Relaxed surfaces of MoSe2 (P63/mmc)

Miller indices refer to the conventional cell with roughly a = 3.3 Å, c = 13.7 Å. A slab's termination, or an adsorbate's site, needn't be the most stable one. Unless it was free, the lattice is the bulk crystal's, which may come from another functional.

A (0001) slab (2 Mo and 4 Se atoms), relaxed in r2SCAN:
6
Lattice="3.3204 0 0 -1.6602 2.8755 0 0 0 24.709" pbc="T T F"
Se 0 1.917 7.29
Mo 1.66 0.959 8.944
Se 0 1.917 10.598
Se 1.66 0.959 14.111
Mo 0 1.917 15.765
Se 1.66 0.959 17.419
